Relaxed structures: R-3m GaGeTe(0001) on P3221 SiO2(10-10)

7 cells of GaGeTe(0001) on 4 of SiO2(10-10), with [5-4-10] along [0001]; the film is strained by +5.0% and +0.4% in the plane and −1.4% along its normal. The learned potential PET-MAD placed the film on the substrate, for up to three pairs of terminations. DFT then relaxed up to 6 Å on each side of the interface, with the rest of the substrate held and the rest of the film rigid, and the same atoms of each slab alone.

The interface (28 Ga, 28 Ge, 120 O, 60 Si and 28 Te atoms), relaxed in r2SCAN+rVV10:
264
Lattice="0 10.7655 0 -9.748 -5.3827 0 0 0 56" pbc="T T F"
O -5.275 -0.878 6.607
O -5.275 4.505 6.607
O -0.401 4.505 6.607
O -0.401 9.888 6.607
Si -4.905 -1.629 7.858
Si -4.905 3.753 7.858
Si -0.031 3.753 7.858
Si -0.031 9.136 7.858
O -5.613 -2.964 8.4
O -5.613 2.419 8.4
O -0.739 2.419 8.4
O -0.739 7.802 8.4
O -8.673 -1.187 8.954
O -3.799 -1.187 8.954
O -8.673 4.196 8.954
O -3.799 4.196 8.954
O -7.62 -4.205 9.544
O -7.62 1.178 9.544
O -2.746 1.178 9.544
O -2.746 6.56 9.544
Si -6.153 1.794 9.79
Si -1.279 1.794 9.79
Si -6.153 7.177 9.79
Si -1.279 7.177 9.79
Si -8.588 -0.003 10.066
Si -3.714 -0.002 10.066
Si -8.588 5.38 10.066
Si -3.714 5.38 10.066
O -5.193 0.599 10.296
O -0.319 0.599 10.296
O -5.193 5.982 10.296
O -0.319 5.982 10.296
O -6.186 -2.411 10.892
O -6.186 2.972 10.892
O -1.312 2.972 10.892
O -1.312 8.355 10.892
O -8.052 -0.623 11.449
O -3.178 -0.623 11.449
O -8.052 4.76 11.449
O -3.178 4.76 11.449
Si -7.129 -1.804 12.052
Si -7.129 3.579 12.052
Si -2.255 3.579 12.052
Si -2.255 8.961 12.052
O -8.072 -2.987 12.617
O -8.072 2.396 12.617
O -3.198 2.396 12.617
O -3.198 7.778 12.617
O -6.204 -1.19 13.217
O -6.204 4.193 13.217
O -1.33 4.193 13.217
O -1.33 9.575 13.217
O -5.219 1.19 13.785
O -0.345 1.19 13.785
O -5.219 6.573 13.785
O -0.345 6.573 13.785
Si -8.616 -3.588 14.011
Si -8.616 1.794 14.011
Si -3.742 1.794 14.011
Si -3.742 7.177 14.011
Si -6.179 0 14.311
Si -1.305 0 14.311
Si -6.179 5.383 14.311
Si -1.305 5.383 14.311
O -7.656 0.604 14.537
O -2.782 0.604 14.537
O -7.656 5.987 14.537
O -2.782 5.987 14.537
O -8.641 -2.398 15.106
O -8.641 2.984 15.106
O -3.767 2.984 15.106
O -3.767 8.367 15.106
O -5.636 -0.604 15.704
O -5.636 4.779 15.704
O -0.762 4.779 15.704
O -0.762 10.161 15.704
Si -9.575 -1.794 16.272
Si -4.701 -1.794 16.272
Si -9.575 3.589 16.272
Si -4.701 3.589 16.272
O -5.636 -2.984 16.84
O -5.636 2.398 16.84
O -0.762 2.398 16.84
O -0.762 7.781 16.84
O -8.641 -1.19 17.438
O -3.767 -1.19 17.438
O -8.641 4.193 17.438
O -3.767 4.193 17.438
O -7.656 -4.193 18.006
O -7.656 1.19 18.006
O -2.782 1.19 18.006
O -2.782 6.573 18.006
Si -6.179 1.794 18.232
Si -1.305 1.794 18.232
Si -6.179 7.177 18.232
Si -1.305 7.177 18.232
Si -8.616 0 18.532
Si -3.742 0 18.532
Si -8.616 5.383 18.532
Si -3.742 5.383 18.532
O -5.219 0.604 18.758
O -0.345 0.604 18.758
O -5.219 5.987 18.758
O -0.345 5.987 18.758
O -6.204 -2.398 19.327
O -6.204 2.984 19.327
O -1.33 2.984 19.327
O -1.33 8.367 19.327
O -8.073 -0.604 19.925
O -3.199 -0.604 19.925
O -8.073 4.779 19.925
O -3.199 4.779 19.925
Si -7.138 -1.794 20.493
Si -7.138 3.588 20.493
Si -2.264 3.588 20.493
Si -2.264 8.971 20.493
O -8.073 -2.984 21.061
O -8.073 2.398 21.061
O -3.199 2.398 21.061
O -3.199 7.781 21.061
O -6.204 -1.19 21.659
O -6.204 4.193 21.659
O -1.33 4.193 21.659
O -1.33 9.575 21.659
O -5.219 1.19 22.227
O -0.345 1.19 22.227
O -5.219 6.573 22.227
O -0.345 6.573 22.227
Si -8.616 -3.588 22.453
Si -8.616 1.794 22.453
Si -3.742 1.794 22.453
Si -3.742 7.177 22.453
Si -6.191 0.005 22.743
Si -6.184 5.394 22.738
Si -1.304 -0.003 22.754
Si -1.281 5.359 22.788
O -7.657 0.619 22.997
O -2.781 0.609 22.978
O -7.666 5.971 22.97
O -2.764 5.991 22.99
O -8.538 -2.358 23.501
O -8.723 3.03 23.45
O -3.753 8.399 23.549
O -3.808 2.891 23.67
O -5.665 -0.599 24.133
O -0.744 4.633 24.14
O -5.546 4.846 24.106
O -0.829 10.145 24.159
Si -9.686 3.508 24.648
Si -9.427 -1.83 24.748
Si -4.646 -1.694 24.723
Si -4.824 3.571 24.736
O -5.958 2.493 25.187
O -0.851 7.689 25.197
O -0.27 2.196 25.407
O -5.396 -2.865 25.481
O -8.63 3.939 25.744
O -8.482 -1.048 25.823
O -3.749 -0.776 25.775
O -4.077 4.021 26.125
O -2.352 5.895 26.226
O -6.954 6.019 26.251
Si -3.507 0.546 26.593
Si -1.307 7.097 26.662
O -2.027 0.966 26.786
Si -6.25 2.197 26.765
Si -7.92 4.874 26.817
Si -5.999 7.215 26.838
O -7.193 0.915 27.002
Si -0.467 1.664 26.96
Si -3.594 5.297 26.999
Si -8.476 -0.071 27.095
O -4.692 1.476 27.087
O -0.029 6.212 27.242
O -9.227 -5.008 27.369
O -6.872 3.6 27.407
O -4.728 6.316 27.437
O -1.896 8.085 27.711
O -6.582 -2.549 27.884
O -0.462 2.896 27.926
Te -4.163 -1.799 29.627
Te -8.325 -1.096 29.552
Te -2.83 5.016 29.615
Te -0.016 8.279 29.754
Te -7.033 5.819 29.875
Te -1.509 1.145 29.987
Te -5.669 2.048 30.033
Ga -0.332 5.893 30.825
Ga -8.918 -3.441 30.935
Ga -6.029 -0.41 30.924
Ga -4.683 6.644 30.863
Ga -3.317 2.732 31.022
Ga -7.594 3.547 31.127
Ga -1.981 9.568 31.052
Ge -0.542 5.799 33.322
Ge -4.691 6.58 33.344
Ge -8.88 -3.387 33.389
Ge -6.117 -0.36 33.373
Ge -3.312 2.761 33.439
Ge -1.925 9.633 33.447
Ge -7.49 3.507 33.498
Ge -6.575 -2.675 34.157
Ge -3.79 0.401 34.157
Ge -7.968 1.17 34.157
Ge -1.005 3.477 34.157
Ge -5.182 4.246 34.157
Ge -9.36 5.015 34.157
Ge -2.397 7.322 34.157
Ga -6.574 -2.674 36.589
Ga -3.789 0.402 36.589
Ga -7.967 1.171 36.589
Ga -1.004 3.478 36.589
Ga -5.182 4.247 36.589
Ga -9.36 5.016 36.589
Ga -2.397 7.323 36.589
Te -4.268 -1.93 37.801
Te -8.446 -1.161 37.801
Te -1.483 1.146 37.801
Te -5.661 1.915 37.801
Te -2.876 4.991 37.801
Te -7.053 5.76 37.801
Te -0.09 8.067 37.801
Te -6.544 -2.623 41.334
Te -3.759 0.453 41.334
Te -7.936 1.222 41.334
Te -0.973 3.529 41.334
Te -5.151 4.297 41.334
Te -9.329 5.066 41.334
Te -2.366 7.373 41.334
Ga -4.239 -1.879 42.545
Ga -8.417 -1.11 42.545
Ga -1.454 1.196 42.545
Ga -5.632 1.965 42.545
Ga -2.847 5.041 42.545
Ga -7.024 5.81 42.545
Ga -0.061 8.117 42.545
Ge -4.242 -1.884 44.976
Ge -8.42 -1.116 44.976
Ge -1.457 1.191 44.976
Ge -5.635 1.96 44.976
Ge -2.849 5.036 44.976
Ge -7.027 5.805 44.976
Ge -0.064 8.112 44.976
Ge -8.899 -3.444 45.74
Ge -6.114 -0.368 45.74
Ge -3.329 2.707 45.74
Ge -7.506 3.476 45.74
Ge -0.543 5.783 45.74
Ge -4.721 6.552 45.74
Ge -1.936 9.628 45.74
Ga -8.92 -3.474 48.169
Ga -6.135 -0.398 48.169
Ga -3.349 2.678 48.169
Ga -7.527 3.447 48.169
Ga -0.564 5.754 48.169
Ga -4.742 6.523 48.169
Ga -1.957 9.598 48.169
Te -6.615 -2.73 49.37
Te -3.83 0.346 49.37
Te -8.008 1.115 49.37
Te -1.045 3.422 49.37
Te -5.222 4.191 49.37
Te -9.4 4.96 49.37
Te -2.437 7.267 49.37

The strained slab of R-3m GaGeTe(0001) alone (28 Ga, 28 Ge and 28 Te atoms), relaxed in r2SCAN+rVV10:
84
Lattice="0 10.7655 0 -9.748 -5.3827 0 0 0 33.6" pbc="T T F"
Te -4.211 -1.79 7
Te -8.389 -1.02 7
Te -1.426 1.286 7
Te -5.604 2.056 7
Te -2.819 5.132 6.999
Te -6.997 5.899 7
Te -0.034 8.207 6.999
Ga -8.866 -3.352 8.207
Ga -1.904 -1.045 8.207
Ga -6.081 -0.276 8.207
Ga -3.296 2.8 8.207
Ga -7.475 3.568 8.207
Ga -0.511 5.875 8.207
Ga -4.689 6.644 8.207
Ge -8.888 -3.388 10.637
Ge -6.103 -0.312 10.637
Ge -3.318 2.764 10.637
Ge -7.496 3.532 10.637
Ge -0.533 5.839 10.637
Ge -4.711 6.609 10.637
Ge -1.926 9.684 10.637
Ge -6.578 -2.645 11.393
Ge -3.793 0.431 11.393
Ge -7.971 1.2 11.393
Ge -1.008 3.507 11.393
Ge -5.186 4.276 11.393
Ge -9.364 5.045 11.393
Ge -2.401 7.351 11.393
Ga -6.578 -2.644 13.825
Ga -3.793 0.432 13.825
Ga -7.97 1.201 13.825
Ga -1.008 3.508 13.825
Ga -5.185 4.277 13.825
Ga -9.363 5.046 13.825
Ga -2.4 7.353 13.825
Te -4.272 -1.9 15.037
Te -8.449 -1.131 15.037
Te -1.486 1.176 15.037
Te -5.664 1.945 15.037
Te -2.879 5.021 15.037
Te -7.057 5.79 15.037
Te -0.094 8.097 15.037
Te -6.547 -2.594 18.569
Te -3.762 0.482 18.569
Te -7.94 1.251 18.569
Te -0.977 3.558 18.569
Te -5.154 4.327 18.569
Te -9.332 5.096 18.569
Te -2.369 7.403 18.569
Ga -4.243 -1.85 19.78
Ga -8.42 -1.081 19.78
Ga -1.458 1.226 19.78
Ga -5.635 1.995 19.78
Ga -2.85 5.071 19.78
Ga -7.028 5.84 19.78
Ga -0.065 8.147 19.78
Ge -4.245 -1.855 22.212
Ge -8.423 -1.086 22.212
Ge -1.46 1.221 22.212
Ge -5.638 1.99 22.212
Ge -2.853 5.066 22.212
Ge -7.031 5.835 22.212
Ge -0.068 8.142 22.212
Ge -8.902 -3.415 22.976
Ge -6.117 -0.339 22.976
Ge -3.332 2.737 22.976
Ge -7.51 3.506 22.976
Ge -0.547 5.813 22.976
Ge -4.725 6.582 22.976
Ge -1.94 9.658 22.976
Ga -8.923 -3.444 25.405
Ga -6.138 -0.368 25.405
Ga -3.353 2.708 25.405
Ga -7.531 3.476 25.405
Ga -0.568 5.783 25.405
Ga -4.745 6.552 25.405
Ga -1.96 9.628 25.405
Te -6.618 -2.7 26.606
Te -3.833 0.376 26.606
Te -8.011 1.145 26.606
Te -1.048 3.452 26.606
Te -5.226 4.22 26.606
Te -9.403 4.989 26.606
Te -2.441 7.296 26.606

The interface (28 Ga, 28 Ge, 120 O, 60 Si and 28 Te atoms), relaxed in r2SCAN+rVV10:
264
Lattice="0 10.7655 0 -9.748 -5.3827 0 0 0 56" pbc="T T F"
O -8.764 -1.437 6.975
O -3.89 -1.437 6.975
O -8.764 3.945 6.975
O -3.89 3.945 6.975
O -6.995 0.761 7.213
O -2.122 0.761 7.213
O -6.995 6.143 7.213
O -2.122 6.143 7.213
Si -8.28 -0.218 7.764
Si -3.406 -0.218 7.764
Si -8.28 5.165 7.764
Si -3.406 5.165 7.764
Si -5.91 1.584 7.982
Si -1.036 1.584 7.982
Si -5.91 6.967 7.982
Si -1.036 6.967 7.982
O -9.342 -4.351 8.071
O -9.342 1.032 8.071
O -4.468 1.032 8.071
O -4.468 6.415 8.071
O -6.19 -2.581 8.926
O -6.19 2.802 8.926
O -1.316 2.802 8.926
O -1.316 8.185 8.926
O -7.778 -0.52 9.328
O -2.904 -0.52 9.328
O -7.778 4.863 9.328
O -2.904 4.863 9.328
Si -7.112 -1.796 10.024
Si -7.112 3.586 10.024
Si -2.238 3.586 10.024
Si -2.238 8.969 10.024
O -8.122 -2.913 10.599
O -8.122 2.47 10.599
O -3.248 2.47 10.599
O -3.248 7.852 10.599
O -6.176 -1.223 11.21
O -6.176 4.16 11.21
O -1.302 4.16 11.21
O -1.302 9.543 11.21
O -5.216 1.18 11.733
O -0.342 1.18 11.733
O -5.216 6.563 11.733
O -0.342 6.563 11.733
Si -8.619 -3.581 11.978
Si -8.619 1.802 11.978
Si -3.745 1.802 11.978
Si -3.745 7.185 11.978
Si -6.179 0 12.279
Si -1.305 0 12.279
Si -6.179 5.383 12.279
Si -1.305 5.383 12.279
O -7.656 0.604 12.505
O -2.782 0.604 12.505
O -7.656 5.987 12.505
O -2.782 5.987 12.505
O -8.641 -2.398 13.073
O -8.641 2.984 13.073
O -3.767 2.984 13.073
O -3.767 8.367 13.073
O -5.636 -0.604 13.671
O -5.636 4.779 13.671
O -0.762 4.779 13.671
O -0.762 10.161 13.671
Si -9.575 -1.794 14.239
Si -4.701 -1.794 14.239
Si -9.575 3.589 14.239
Si -4.701 3.589 14.239
O -5.636 -2.984 14.808
O -5.636 2.398 14.808
O -0.762 2.398 14.808
O -0.762 7.781 14.808
O -8.641 -1.19 15.406
O -3.767 -1.19 15.406
O -8.641 4.193 15.406
O -3.767 4.193 15.406
O -7.656 -4.193 15.974
O -7.656 1.19 15.974
O -2.782 1.19 15.974
O -2.782 6.573 15.974
Si -6.179 1.794 16.2
Si -1.305 1.794 16.2
Si -6.179 7.177 16.2
Si -1.305 7.177 16.2
Si -8.616 0 16.5
Si -3.742 0 16.5
Si -8.616 5.383 16.5
Si -3.742 5.383 16.5
O -5.219 0.604 16.726
O -0.345 0.604 16.726
O -5.219 5.987 16.726
O -0.345 5.987 16.726
O -6.204 -2.398 17.294
O -6.204 2.984 17.294
O -1.33 2.984 17.294
O -1.33 8.367 17.294
O -8.073 -0.604 17.892
O -3.199 -0.604 17.892
O -8.073 4.779 17.892
O -3.199 4.779 17.892
Si -7.138 -1.794 18.46
Si -7.138 3.588 18.46
Si -2.264 3.588 18.46
Si -2.264 8.971 18.46
O -8.073 -2.984 19.029
O -8.073 2.398 19.029
O -3.199 2.398 19.029
O -3.199 7.781 19.029
O -6.204 -1.19 19.627
O -6.204 4.193 19.627
O -1.33 4.193 19.627
O -1.33 9.575 19.627
O -5.219 1.19 20.195
O -0.345 1.19 20.195
O -5.219 6.573 20.195
O -0.345 6.573 20.195
Si -8.616 -3.588 20.421
Si -8.616 1.794 20.421
Si -3.742 1.794 20.421
Si -3.742 7.177 20.421
Si -6.179 0 20.721
Si -1.305 0 20.721
Si -6.179 5.383 20.721
Si -1.305 5.383 20.721
O -7.656 0.604 20.947
O -2.782 0.604 20.947
O -7.656 5.987 20.947
O -2.782 5.987 20.947
O -8.641 -2.398 21.515
O -8.641 2.984 21.515
O -3.767 2.984 21.515
O -3.767 8.367 21.515
O -5.635 -0.608 22.114
O -5.625 4.793 22.116
O -0.742 4.805 22.116
O -0.763 10.153 22.112
Si -9.561 -1.774 22.679
Si -4.678 -1.781 22.69
Si -9.579 3.582 22.689
Si -4.707 3.585 22.675
O -5.665 2.359 23.14
O -0.762 2.417 23.206
O -5.589 -2.933 23.351
O -0.766 7.833 23.367
O -3.694 -1.175 23.81
O -8.596 4.19 23.818
O -8.656 -1.194 23.881
O -3.813 4.149 23.896
O -7.645 -4.166 24.297
O -2.798 1.224 24.293
O -7.677 1.176 24.417
O -2.775 6.517 24.423
Si -6.172 1.742 24.532
Si -1.312 1.78 24.572
Si -6.179 7.168 24.693
Si -1.328 7.166 24.73
Si -8.61 5.444 24.848
Si -3.723 0.042 24.877
Si -8.626 -0.01 24.992
O -0.369 0.564 25.048
Si -3.753 5.36 24.988
O -5.234 0.558 25.056
O -5.242 5.946 25.178
O -0.342 5.992 25.22
O -6.202 3.007 25.576
O -1.394 2.94 25.704
O -6.373 -2.499 25.867
O -1.458 8.288 25.913
O -8.008 4.811 26.22
O -3.165 -0.548 26.263
O -8.099 -0.645 26.382
O -3.169 4.708 26.365
Si -7.492 3.327 26.461
Si -2.647 3.21 26.687
Si -2.789 8.732 26.746
Si -7.651 -2.148 26.806
O -3.812 7.66 27.141
O -8.662 -3.233 27.218
O -3.594 2.1 27.156
O -8.178 2.284 27.323
Te -5.581 2.118 29.318
Te -1.409 2.929 29.298
Te -4.172 5.879 29.347
Te -6.89 -1.758 29.391
Te -2.627 -1.083 29.389
Te -8.278 5.144 29.386
Te -0.035 6.68 29.356
Ga -9.287 -0.978 30.542
Ga -5.009 -0.169 30.487
Ga -0.801 0.549 30.496
Ga -7.872 2.782 30.57
Ga -3.734 3.594 30.581
Ga -6.41 6.601 30.57
Ga -2.286 7.298 30.605
Ge -9.219 -1.074 32.98
Ge -5.03 -0.299 32.951
Ge -0.873 0.491 32.958
Ge -7.841 2.774 32.989
Ge -3.651 3.54 32.996
Ge -6.438 6.638 32.993
Ge -2.273 7.395 33.014
Ge -8.742 -3.396 33.739
Ge -7.349 0.449 33.739
Ge -3.171 1.218 33.739
Ge -5.956 4.294 33.739
Ge -1.779 5.063 33.739
Ge -4.564 8.139 33.739
Ge -0.386 8.908 33.739
Ga -8.742 -3.394 36.17
Ga -7.349 0.45 36.17
Ga -3.172 1.219 36.17
Ga -5.957 4.295 36.17
Ga -1.779 5.064 36.17
Ga -4.564 8.14 36.17
Ga -0.387 8.909 36.17
Te -6.87 -1.882 37.383
Te -2.693 -1.113 37.383
Te -9.656 1.194 37.383
Te -5.478 1.963 37.383
Te -1.3 2.732 37.383
Te -8.263 5.039 37.383
Te -4.085 5.808 37.383
Te -8.773 -3.344 40.915
Te -7.38 0.501 40.915
Te -3.202 1.27 40.915
Te -5.988 4.346 40.915
Te -1.81 5.115 40.915
Te -4.595 8.19 40.915
Te -0.417 8.959 40.915
Ga -6.899 -1.831 42.126
Ga -2.722 -1.062 42.126
Ga -9.685 1.245 42.126
Ga -5.507 2.014 42.126
Ga -1.329 2.783 42.126
Ga -8.292 5.089 42.126
Ga -4.114 5.858 42.126
Ge -6.897 -1.836 44.557
Ge -2.719 -1.067 44.557
Ge -9.682 1.239 44.557
Ge -5.504 2.009 44.557
Ge -1.326 2.777 44.557
Ge -8.289 5.084 44.557
Ge -4.112 5.853 44.557
Ge -9.203 -1.089 45.322
Ge -5.025 -0.32 45.322
Ge -0.847 0.449 45.322
Ge -7.81 2.756 45.322
Ge -3.632 3.525 45.322
Ge -6.417 6.6 45.322
Ge -2.24 7.369 45.322
Ga -9.182 -1.119 47.751
Ga -5.004 -0.35 47.751
Ga -0.826 0.419 47.751
Ga -7.789 2.726 47.751
Ga -3.611 3.495 47.751
Ga -6.397 6.571 47.751
Ga -2.219 7.34 47.751
Te -8.702 -3.451 48.952
Te -7.309 0.394 48.952
Te -3.131 1.163 48.952
Te -5.916 4.239 48.952
Te -1.739 5.008 48.952
Te -4.524 8.084 48.952
Te -0.346 8.853 48.952
